Relaxed structures from a DFT study of a Si dangling bond (backed by three O) near the interface of SiO2 on Si(001) (model 2)

They can include metastable forms and reference structures, such as a clean host or a free molecule. Learned potentials proposed many of the starting structures, and made any amorphous part.

A periodic cell (H5O84Si167, charge +1), relaxed in r2SCAN:
256
Lattice="12.1738 0 0 0 12.1738 0 0.0833 -0.0539 29.9199" pbc="T T T"
H 12.121 8.178 0.057
Si 9.069 6.955 0.221
Si 7.032 10.752 0.544
Si 4.108 5.248 0.671
O 7.851 7.941 0.665
Si 0.937 0.409 0.819
O 8.598 5.582 0.937
H 3.523 1.232 1.122
Si 10.06 3.011 1.083
O 3.861 6.799 1.059
Si 11.166 7.757 1.097
O 2.045 11.422 1.143
Si 4.908 1.76 1.224
Si 0.024 4.097 1.216
Si 10.912 11.645 1.26
Si 7.315 8.845 1.945
O 2.984 9.099 1.888
Si 6.146 0.055 2.215
Si 8.733 4.589 2.233
Si 1.133 2.336 2.298
Si 4.736 3.759 2.374
Si 3.539 7.649 2.416
Si 9.919 1.153 2.478
Si 12.055 6.066 2.465
Si 10.994 9.657 2.468
Si 2.513 10.564 2.455
Si 6.739 4.27 3.537
Si 5.586 7.999 3.508
Si 7.93 0.661 3.636
Si 9.032 9.188 3.623
Si 4.353 11.495 3.617
Si 2.955 3.004 3.682
Si 1.795 6.674 3.707
Si 10.273 5.455 3.823
Si 0.636 10.222 3.83
Si 11.645 1.812 3.874
Si 6.129 6.124 4.898
Si 3.676 1.161 4.977
Si 7.307 2.475 4.993
Si 9.638 7.347 5.045
Si 4.937 9.712 5.018
Si 8.491 10.993 5.019
Si 2.39 4.836 5.054
Si 0.046 12.106 5.13
Si 10.971 3.653 5.16
Si 1.22 8.428 5.17
Si 4.29 5.477 6.31
Si 1.892 0.56 6.419
Si 5.486 1.826 6.352
Si 9.111 3.031 6.428
Si 7.855 6.7 6.406
Si 11.499 7.884 6.434
Si 3.101 9.091 6.406
Si 6.703 10.357 6.406
Si 10.334 11.537 6.405
Si 0.616 4.267 6.488
Si 6.094 0.008 7.741
Si 4.88 3.656 7.718
Si 3.679 7.268 7.748
Si 9.736 1.19 7.764
Si 1.249 2.395 7.773
Si 8.499 4.87 7.767
Si 12.141 6.085 7.819
Si 7.278 8.527 7.77
Si 10.935 9.725 7.782
Si 2.481 10.916 7.777
Si 7.919 0.579 9.114
Si 11.583 1.774 9.12
Si 3.066 3.033 9.117
Si 6.686 4.245 9.127
Si 1.831 6.71 9.123
Si 5.464 7.913 9.135
Si 9.107 9.115 9.128
Si 0.619 10.328 9.116
Si 4.291 11.567 9.123
Si 10.318 5.456 9.157
Si 3.666 1.199 10.494
Si 7.286 2.385 10.468
Si 10.944 3.594 10.467
Si 2.44 4.869 10.458
Si 6.097 6.093 10.479
Si 9.725 7.311 10.493
Si 1.223 8.53 10.508
Si 4.869 9.752 10.494
Si 8.524 10.941 10.494
Si 12.192 12.129 10.513
Si 9.115 2.957 11.815
Si 0.601 4.245 11.792
Si 4.271 5.475 11.818
Si 6.695 10.362 11.847
Si 1.857 0.56 11.876
Si 5.482 1.788 11.871
Si 7.909 6.723 11.854
Si 11.543 7.932 11.857
Si 3.042 9.179 11.868
Si 10.361 11.498 11.874
Si 1.254 2.436 13.141
Si 8.499 4.818 13.096
Si 12.123 6.064 13.135
Si 3.682 7.325 13.142
Si 9.709 1.131 13.212
Si 4.9 3.652 13.182
Si 7.346 8.591 13.222
Si 10.977 9.715 13.326
Si 2.428 10.938 13.349
Si 6.031 12.122 13.267
Si 11.598 1.795 14.446
Si 1.8 6.728 14.387
Si 3.082 3.032 14.511
Si 6.737 4.267 14.532
Si 10.267 5.427 14.468
Si 5.514 7.939 14.509
Si 7.865 0.52 14.603
Si 9.134 9.148 14.705
Si 0.6 10.331 14.767
Si 4.264 11.493 14.752
Si 2.54 4.973 15.705
Si 10.983 3.602 15.775
Si 6.349 6.194 15.828
Si 7.391 2.446 15.863
Si 9.397 7.103 15.883
Si 12.167 0.142 16.002
Si 3.664 1.27 15.972
Si 1.155 8.336 15.982
Si 4.834 9.546 16.103
Si 8.477 10.972 16.15
O 7.861 6.651 16.457
Si 0.609 4.484 16.968
Si 4.221 6.013 17.049
Si 11.481 7.281 17.136
Si 10.1 0.273 17.219
Si 5.559 1.983 17.209
Si 9.354 2.626 17.178
Si 3.2 8.204 17.305
Si 1.791 0.908 17.358
Si 6.733 9.909 17.521
O 12.113 5.848 17.625
O 5.304 3.292 18.142
O 6.059 0.826 18.265
H 2.143 11.95 18.254
Si 1.448 2.994 18.525
O 11.326 8.091 18.536
O 9.136 3.411 18.651
Si 4.256 4.386 18.727
O 3.002 8.534 18.909
Si 5.926 11.55 18.951
O 2.873 3.599 19.068
O 9.89 10.155 19.221
Si 10.565 11.611 19.329
O 8.82 7.834 19.43
Si 7.265 8.375 19.358
O 6.239 7.113 19.52
Si 10.233 8.618 19.572
O 4.476 11.37 19.62
O 0.45 2.893 19.807
O 12.081 11.648 19.883
O 4.865 4.928 20.127
Si 8.933 3.329 20.247
O 7.003 11.692 20.26
Si 8.147 0.552 20.445
O 7.849 2.079 20.49
Si 2.922 8.329 20.515
O 9.644 0.12 20.572
H 7.055 9.211 20.564
Si 5.358 6.362 20.679
O 2.322 0.054 20.846
O 1.422 7.912 20.946
O 10.29 2.891 20.978
O 8.245 4.568 20.998
O 4.053 7.269 21.014
O 10.951 8.635 21.006
Si 3.632 11.274 21.002
Si 11.887 2.739 21.223
O 3.22 9.741 21.233
Si 0.751 12.09 21.217
Si 12.187 7.886 21.744
O 0.105 1.278 21.79
O 11.718 6.344 21.805
O 6.293 6.016 21.965
O 4.575 11.723 22.222
O 0.123 3.829 22.315
Si 7.332 4.824 22.346
O 0.658 10.944 22.315
O 6.606 3.422 22.741
Si 12.02 5.273 22.968
O 0.108 8.602 23.202
O 8.251 5.242 23.609
Si 12.224 10.178 23.59
O 4.974 1.579 23.735
O 1.168 5.781 23.716
Si 4.601 0.013 23.773
O 10.715 10.738 23.793
O 10.82 5.298 24.027
Si 6.124 2.642 24.09
O 3.14 11.909 24.408
Si 9.434 4.793 24.639
O 5.717 11.401 24.617
O 9.549 3.177 24.731
O 7.353 1.827 24.78
O 8.207 10.658 24.754
O 0.973 10.474 24.888
O 3.259 5.213 25.002
O 5.63 6.349 24.961
O 6.334 8.881 24.952
Si 9.731 11.092 25.034
O 5.518 3.744 25.086
O 9.684 0.539 25.221
Si 1.675 5.4 25.192
Si 8.841 1.909 25.44
Si 6.733 10.394 25.351
Si 4.761 5.096 25.506
Si 2.398 10.973 25.498
O 0.991 3.974 25.598
Si 6.062 7.603 25.887
O 3.335 9.712 25.878
O 9.218 5.458 26.095
O 1.302 6.619 26.193
O 10.302 10.17 26.226
O 2.932 2.469 26.545
O 7.397 7.254 26.727
O 0.465 1.555 26.811
Si 1.392 2.909 26.764
O 4.865 7.905 26.93
O 2.163 11.758 26.885
O 8.745 2.219 27.017
O 6.681 10.547 26.977
O 4.737 5.157 27.12
H 3.631 2.626 27.191
Si 8.286 6.03 27.292
Si 3.743 8.998 27.287
O 12.025 8.498 27.486
Si 1.102 7.43 27.587
Si 11.133 9.868 27.573
Si 0.909 0.231 27.671
O 7.31 4.818 27.766
O 12.012 11.207 27.836
O 2.432 8.303 27.924
O 5.441 2.916 28.083
O 1.151 3.694 28.139
Si 5.777 4.509 28.162
O 5.508 0.296 28.263
O 4.429 10.054 28.317
Si 5.842 10.87 28.361
O 9.287 0.148 28.489
Si 8.873 1.715 28.536
O 9.162 6.596 28.533
O 0.929 6.279 28.729
O 10.012 9.784 28.763
Si 5.865 1.673 29.049
O 1.274 0.741 29.166
O 7.46 1.813 29.307
Si 1.317 4.786 29.298
O 9.878 2.649 29.39
O 5.496 5.127 29.618
Si 9.397 11.093 29.584
O 2.887 4.717 29.75

A periodic cell (H5O84Si167, charge +1), relaxed in HSE06:
256
Lattice="12.1738 0 0 0 12.1738 0 0.0833 -0.0539 29.9199" pbc="T T T"
H 12.09 8.159 0.067
Si 9.042 6.954 0.248
Si 7.014 10.753 0.524
Si 4.098 5.264 0.691
O 7.827 7.932 0.703
Si 0.927 0.404 0.832
O 8.592 5.578 0.966
Si 10.05 3.013 1.108
O 3.886 6.811 1.097
Si 11.143 7.752 1.117
H 3.522 1.234 1.173
Si 4.909 1.764 1.248
Si 0.011 4.104 1.228
O 2.04 11.431 1.174
Si 10.905 11.639 1.277
O 2.983 9.103 1.916
Si 7.3 8.861 1.96
Si 6.151 0.051 2.216
Si 1.127 2.34 2.298
Si 8.733 4.589 2.26
Si 4.737 3.766 2.386
Si 3.541 7.658 2.444
Si 9.923 1.15 2.496
Si 12.045 6.067 2.483
Si 10.991 9.654 2.486
Si 2.511 10.567 2.476
Si 5.589 8.01 3.532
Si 7.931 0.655 3.644
Si 6.737 4.269 3.554
Si 9.027 9.192 3.635
Si 4.361 11.495 3.623
Si 2.954 3.002 3.683
Si 1.791 6.674 3.718
Si 10.273 5.454 3.843
Si 0.634 10.219 3.845
Si 11.65 1.812 3.882
Si 6.136 6.126 4.909
Si 3.681 1.161 4.977
Si 7.31 2.47 4.999
Si 4.941 9.719 5.034
Si 8.495 10.993 5.032
Si 2.392 4.832 5.056
Si 9.639 7.351 5.055
Si 0.048 12.105 5.137
Si 10.976 3.65 5.17
Si 1.222 8.425 5.182
Si 4.295 5.471 6.309
Si 1.9 0.556 6.418
Si 5.49 1.819 6.353
Si 9.117 3.021 6.432
Si 7.866 6.693 6.417
Si 11.503 7.88 6.443
Si 3.107 9.089 6.412
Si 6.711 10.351 6.418
Si 10.34 11.533 6.415
Si 0.623 4.263 6.493
Si 6.101 0.004 7.743
Si 4.889 3.65 7.712
Si 3.689 7.262 7.745
Si 9.744 1.184 7.771
Si 1.258 2.389 7.77
Si 8.514 4.858 7.773
Si 12.152 6.08 7.823
Si 7.289 8.518 7.777
Si 10.944 9.72 7.791
Si 2.486 10.914 7.777
Si 7.926 0.569 9.116
Si 11.597 1.764 9.119
Si 3.077 3.026 9.108
Si 6.695 4.229 9.121
Si 1.847 6.706 9.12
Si 5.476 7.893 9.133
Si 9.118 9.104 9.134
Si 0.63 10.323 9.12
Si 4.299 11.558 9.119
Si 10.338 5.439 9.163
Si 2.461 4.863 10.447
Si 3.677 1.193 10.483
Si 7.293 2.374 10.466
Si 10.973 3.577 10.475
Si 6.108 6.069 10.475
Si 9.739 7.293 10.491
Si 1.239 8.524 10.505
Si 4.884 9.738 10.477
Si 8.536 10.932 10.495
Si 0.033 12.125 10.515
Si 9.129 2.941 11.801
Si 0.643 4.23 11.792
Si 4.287 5.447 11.82
Si 7.921 6.693 11.844
Si 11.56 7.916 11.847
Si 6.701 10.347 11.834
Si 1.88 0.552 11.869
Si 5.485 1.777 11.865
Si 3.071 9.16 11.854
Si 10.374 11.492 11.872
Si 8.518 4.791 13.091
Si 12.142 6.046 13.121
Si 3.697 7.302 13.129
Si 9.728 1.133 13.206
Si 1.317 2.429 13.15
Si 4.911 3.627 13.199
Si 7.351 8.564 13.19
Si 6.03 12.108 13.249
Si 10.993 9.702 13.308
Si 2.465 10.923 13.321
Si 11.635 1.819 14.408
Si 1.822 6.691 14.371
Si 6.758 4.236 14.531
Si 10.289 5.404 14.452
Si 5.533 7.903 14.49
Si 7.862 0.505 14.573
Si 3.14 2.98 14.584
Si 9.13 9.122 14.661
Si 0.647 10.303 14.712
Si 4.288 11.459 14.757
Si 2.551 4.949 15.718
Si 11.024 3.608 15.782
Si 6.376 6.167 15.81
Si 9.409 7.088 15.842
Si 0.076 0.135 15.884
Si 7.456 2.425 15.864
Si 1.177 8.312 15.946
Si 3.752 1.193 16.082
Si 4.844 9.499 16.081
Si 8.477 10.951 16.08
O 7.882 6.637 16.428
Si 10.194 0.205 17.006
Si 0.608 4.534 17.007
Si 4.257 5.959 17.034
Si 11.474 7.327 17.102
Si 9.422 2.574 17.165
Si 5.706 1.96 17.311
Si 3.212 8.148 17.273
Si 1.773 0.923 17.354
Si 6.722 9.899 17.505
O 12.104 5.909 17.64
O 5.336 3.208 18.269
H 1.992 11.944 18.257
O 11.26 8.26 18.412
O 6.456 0.837 18.505
Si 1.417 3.013 18.556
O 9.116 3.297 18.649
Si 4.267 4.353 18.751
O 2.989 8.473 18.869
O 2.873 3.577 19.066
Si 5.858 11.437 19.058
Si 10.333 11.691 19.159
Si 7.276 8.371 19.349
O 9.731 10.206 19.326
O 8.825 7.831 19.401
O 6.233 7.124 19.494
Si 10.203 8.684 19.539
O 4.322 11.541 19.495
O 9.139 0.455 19.772
O 0.417 2.895 19.832
Si 7.597 0.805 19.899
O 11.741 11.842 19.94
O 4.83 4.966 20.135
Si 8.849 3.291 20.258
O 6.783 11.691 20.413
O 7.588 2.256 20.513
Si 2.922 8.342 20.482
H 7.062 9.218 20.544
O 2.115 0.047 20.694
Si 5.361 6.392 20.673
O 10.986 8.642 20.93
Si 3.473 11.363 20.897
O 10.208 2.818 20.975
O 8.296 4.614 21.004
O 4.076 7.326 21.012
O 1.439 7.919 20.951
O 3.208 9.798 21.102
Si 0.567 -0.032 21.186
Si 11.801 2.754 21.233
Si 12.188 7.912 21.724
O 11.703 6.383 21.819
O 0.063 1.334 21.865
O 6.316 6.053 21.938
O 4.363 11.856 22.129
O 0.561 10.958 22.245
O 12.187 3.874 22.296
Si 7.363 4.87 22.337
O 6.613 3.499 22.773
Si 11.982 5.309 22.978
O 0.085 8.639 23.175
O 8.268 5.306 23.603
Si 12.185 10.213 23.558
Si 4.561 0.051 23.694
O 5.001 1.597 23.684
O 1.157 5.762 23.71
O 10.682 10.758 23.795
Si 6.117 2.678 24.083
O 10.815 5.353 24.071
O 5.689 11.353 24.433
O 3.142 11.971 24.423
Si 9.42 4.843 24.656
O 7.331 1.883 24.814
O 9.525 3.228 24.753
O 0.969 10.53 24.821
O 8.179 10.684 24.756
O 6.332 8.877 24.934
O 3.228 5.255 25.033
O 5.617 6.351 24.965
Si 9.697 11.126 25.029
O 5.449 3.743 25.08
O 9.654 0.571 25.209
Si 1.641 5.412 25.198
Si 6.684 10.414 25.28
Si 8.827 1.946 25.446
Si 4.734 5.11 25.511
Si 2.376 11.018 25.473
O 0.974 3.987 25.623
Si 6.038 7.615 25.879
O 3.297 9.749 25.859
O 9.183 5.503 26.11
O 1.237 6.634 26.182
O 10.276 10.213 26.226
O 2.901 2.458 26.56
Si 1.374 2.924 26.786
O 7.349 7.271 26.756
O 0.434 1.582 26.851
O 4.822 7.93 26.89
O 6.573 10.619 26.899
O 2.116 11.779 26.866
O 8.758 2.229 27.03
O 4.726 5.169 27.123
H 3.613 2.637 27.179
Si 8.25 6.053 27.311
Si 3.704 9.02 27.257
O 11.991 8.52 27.486
Si 1.063 7.448 27.573
Si 11.103 9.893 27.569
Si 0.882 0.243 27.681
O 7.286 4.831 27.778
O 11.987 11.222 27.845
O 2.397 8.318 27.889
O 5.409 2.931 28.104
O 1.165 3.716 28.16
Si 5.754 4.52 28.169
O 5.45 0.312 28.287
O 4.393 10.059 28.303
Si 5.794 10.892 28.325
O 9.282 0.168 28.521
Si 8.858 1.728 28.548
O 9.119 6.608 28.56
O 0.908 6.3 28.723
O 9.989 9.803 28.763
Si 5.837 1.684 29.059
O 1.264 0.725 29.18
O 7.432 1.809 29.292
Si 1.298 4.817 29.309
O 9.842 2.662 29.422
O 5.469 5.135 29.623
Si 9.384 11.102 29.597
O 2.854 4.763 29.8

A periodic cell (H5O84Si167, charge +1), relaxed in HSE06:
256
Lattice="12.1738 0 0 0 12.1738 0 0.0833 -0.0539 29.9199" pbc="T T T"
H 12.094 8.156 0.071
Si 9.044 6.945 0.243
Si 7.032 10.747 0.556
Si 4.105 5.254 0.688
O 7.831 7.927 0.696
Si 0.933 0.405 0.838
O 8.589 5.572 0.961
Si 10.05 3.01 1.107
O 3.891 6.803 1.09
Si 11.143 7.748 1.117
H 3.521 1.226 1.171
Si 4.908 1.754 1.248
Si 0.009 4.098 1.236
O 2.044 11.428 1.17
Si 10.912 11.639 1.286
O 2.984 9.1 1.907
Si 7.307 8.847 1.965
Si 6.151 0.05 2.23
Si 1.127 2.338 2.306
Si 8.731 4.587 2.259
Si 4.739 3.759 2.384
Si 3.542 7.654 2.435
Si 9.92 1.15 2.497
Si 12.044 6.065 2.485
Si 10.99 9.65 2.486
Si 2.513 10.562 2.473
Si 5.585 8.008 3.529
Si 7.93 0.66 3.65
Si 6.736 4.269 3.554
Si 9.028 9.189 3.637
Si 4.355 11.494 3.627
Si 2.954 3.004 3.685
Si 1.791 6.675 3.714
Si 10.269 5.456 3.841
Si 0.634 10.219 3.842
Si 11.646 1.814 3.884
Si 6.128 6.126 4.906
Si 3.676 1.163 4.979
Si 7.305 2.474 5.003
Si 4.936 9.717 5.033
Si 8.49 10.994 5.03
Si 2.389 4.836 5.056
Si 9.634 7.35 5.056
Si 0.045 12.105 5.134
Si 10.971 3.653 5.17
Si 1.219 8.426 5.179
Si 4.288 5.477 6.311
Si 1.893 0.561 6.418
Si 5.483 1.827 6.355
Si 9.11 3.03 6.433
Si 7.853 6.702 6.413
Si 11.497 7.885 6.438
Si 3.1 9.092 6.411
Si 6.704 10.36 6.415
Si 10.334 11.538 6.409
Si 0.617 4.269 6.491
Si 6.093 0.011 7.742
Si 4.879 3.658 7.716
Si 3.678 7.268 7.746
Si 9.737 1.19 7.764
Si 1.25 2.395 7.77
Si 8.499 4.87 7.767
Si 12.14 6.087 7.819
Si 7.276 8.529 7.772
Si 10.935 9.726 7.783
Si 2.479 10.919 7.775
Si 7.919 0.581 9.109
Si 11.584 1.775 9.114
Si 3.066 3.034 9.112
Si 6.685 4.246 9.122
Si 1.831 6.713 9.118
Si 5.462 7.914 9.131
Si 9.106 9.116 9.124
Si 0.618 10.33 9.112
Si 4.289 11.569 9.118
Si 10.317 5.457 9.153
Si 2.44 4.871 10.448
Si 3.666 1.201 10.486
Si 7.285 2.386 10.459
Si 10.944 3.594 10.457
Si 6.097 6.095 10.47
Si 9.724 7.313 10.485
Si 1.223 8.533 10.5
Si 4.867 9.755 10.484
Si 8.524 10.943 10.485
Si 12.192 12.131 10.504
Si 9.115 2.955 11.8
Si 0.601 4.248 11.777
Si 4.271 5.477 11.805
Si 7.908 6.725 11.842
Si 11.543 7.935 11.845
Si 6.692 10.366 11.832
Si 1.857 0.562 11.863
Si 5.482 1.788 11.858
Si 3.042 9.183 11.856
Si 10.361 11.499 11.861
Si 1.253 2.439 13.121
Si 8.499 4.817 13.075
Si 12.122 6.066 13.116
Si 3.683 7.329 13.123
Si 9.708 1.131 13.195
Si 4.902 3.654 13.162
Si 7.345 8.597 13.202
Si 10.979 9.719 13.311
Si 2.428 10.941 13.334
Si 6.028 12.122 13.252
Si 11.597 1.796 14.422
Si 10.267 5.423 14.443
Si 1.8 6.733 14.361
Si 3.081 3.035 14.484
Si 6.74 4.265 14.509
Si 5.514 7.946 14.487
Si 7.866 0.518 14.582
Si 9.131 9.154 14.681
Si 4.262 11.494 14.735
Si 0.602 10.335 14.75
Si 2.543 4.979 15.671
Si 7.391 2.442 15.838
Si 10.983 3.6 15.751
Si 6.356 6.198 15.794
Si 9.396 7.105 15.844
Si 3.66 1.277 15.945
Si 12.17 0.149 15.978
Si 1.155 8.337 15.958
Si 4.833 9.547 16.084
Si 8.476 10.974 16.127
O 7.865 6.654 16.42
Si 0.611 4.49 16.931
Si 4.228 6.021 17.004
Si 11.477 7.281 17.099
Si 10.103 0.276 17.184
Si 5.554 1.987 17.18
Si 9.352 2.623 17.15
Si 1.788 0.93 17.333
Si 3.199 8.199 17.277
Si 6.731 9.922 17.502
O 12.104 5.848 17.576
O 5.308 3.308 18.093
O 6.035 0.836 18.247
H 2.143 11.982 18.237
Si 1.456 3.02 18.498
O 11.316 8.074 18.503
O 9.126 3.396 18.626
Si 4.268 4.402 18.685
O 2.993 8.499 18.886
Si 5.919 11.562 18.933
O 2.886 3.619 19.022
O 9.93 10.157 19.182
Si 7.269 8.399 19.345
Si 10.576 11.621 19.298
O 8.82 7.86 19.418
O 6.245 7.14 19.517
Si 10.244 8.62 19.546
O 4.482 11.369 19.617
O 0.479 2.943 19.794
O 12.086 11.687 19.858
O 4.878 4.943 20.081
Si 8.944 3.326 20.223
O 7.001 11.706 20.235
Si 8.15 0.552 20.43
O 9.64 0.108 20.537
O 7.867 2.076 20.485
Si 2.922 8.312 20.493
H 7.061 9.245 20.543
Si 5.367 6.365 20.658
O 2.327 0.043 20.836
O 10.311 2.891 20.931
O 1.428 7.894 20.938
O 8.261 4.557 20.989
O 4.058 7.263 20.998
O 10.967 8.632 20.974
Si 3.631 11.261 20.992
Si 11.904 2.768 21.198
O 3.214 9.729 21.197
Si 0.754 12.112 21.196
Si 12.192 7.894 21.733
O 0.135 1.312 21.761
O 11.71 6.361 21.826
O 6.3 6 21.939
O 4.562 11.692 22.224
O 0.104 3.85 22.307
Si 7.341 4.815 22.33
O 0.624 10.977 22.298
O 6.616 3.416 22.73
Si 12.005 5.284 22.98
O 0.112 8.631 23.177
O 8.251 5.235 23.597
Si 12.219 10.201 23.576
O 4.996 1.56 23.705
O 1.149 5.778 23.737
Si 4.611 -0.001 23.768
O 10.71 10.742 23.805
O 10.806 5.299 24.038
Si 6.12 2.643 24.076
O 3.16 11.916 24.425
Si 9.419 4.8 24.647
O 5.73 11.388 24.605
O 7.342 1.852 24.798
O 9.537 3.187 24.757
O 8.209 10.642 24.776
O 0.981 10.496 24.861
O 5.476 3.743 25.045
O 3.236 5.228 25.021
O 5.613 6.348 24.962
O 6.333 8.873 24.969
Si 9.727 11.096 25.044
O 9.661 0.542 25.215
Si 1.654 5.407 25.213
Si 6.731 10.386 25.361
Si 8.83 1.915 25.454
Si 4.743 5.095 25.498
Si 2.393 10.988 25.5
O 0.977 3.986 25.634
Si 6.041 7.595 25.896
O 3.312 9.723 25.899
O 9.188 5.473 26.097
O 1.276 6.628 26.207
O 10.308 10.189 26.239
O 2.912 2.468 26.557
O 0.449 1.57 26.849
Si 1.381 2.918 26.791
O 7.361 7.24 26.752
O 4.835 7.9 26.921
O 2.14 11.775 26.879
O 8.748 2.203 27.033
O 6.662 10.552 26.984
O 4.74 5.137 27.11
H 3.618 2.614 27.192
Si 8.262 6.024 27.308
Si 3.726 8.997 27.296
O 12.016 8.509 27.505
Si 1.086 7.436 27.6
Si 11.128 9.88 27.589
Si 0.9 0.237 27.689
O 7.297 4.803 27.776
O 2.418 8.302 27.935
O 12.008 11.213 27.855
O 5.421 2.904 28.1
O 1.165 3.7 28.169
Si 5.763 4.494 28.165
O 5.485 0.283 28.29
O 4.428 10.036 28.33
Si 5.832 10.863 28.374
O 9.289 0.156 28.527
Si 8.862 1.715 28.557
O 9.129 6.587 28.554
O 0.912 6.284 28.739
O 10.008 9.795 28.775
Si 5.847 1.662 29.064
O 1.272 0.73 29.186
O 7.44 1.8 29.308
Si 1.302 4.8 29.321
O 9.848 2.657 29.418
O 5.471 5.12 29.612
Si 9.397 11.095 29.609
O 2.86 4.747 29.802
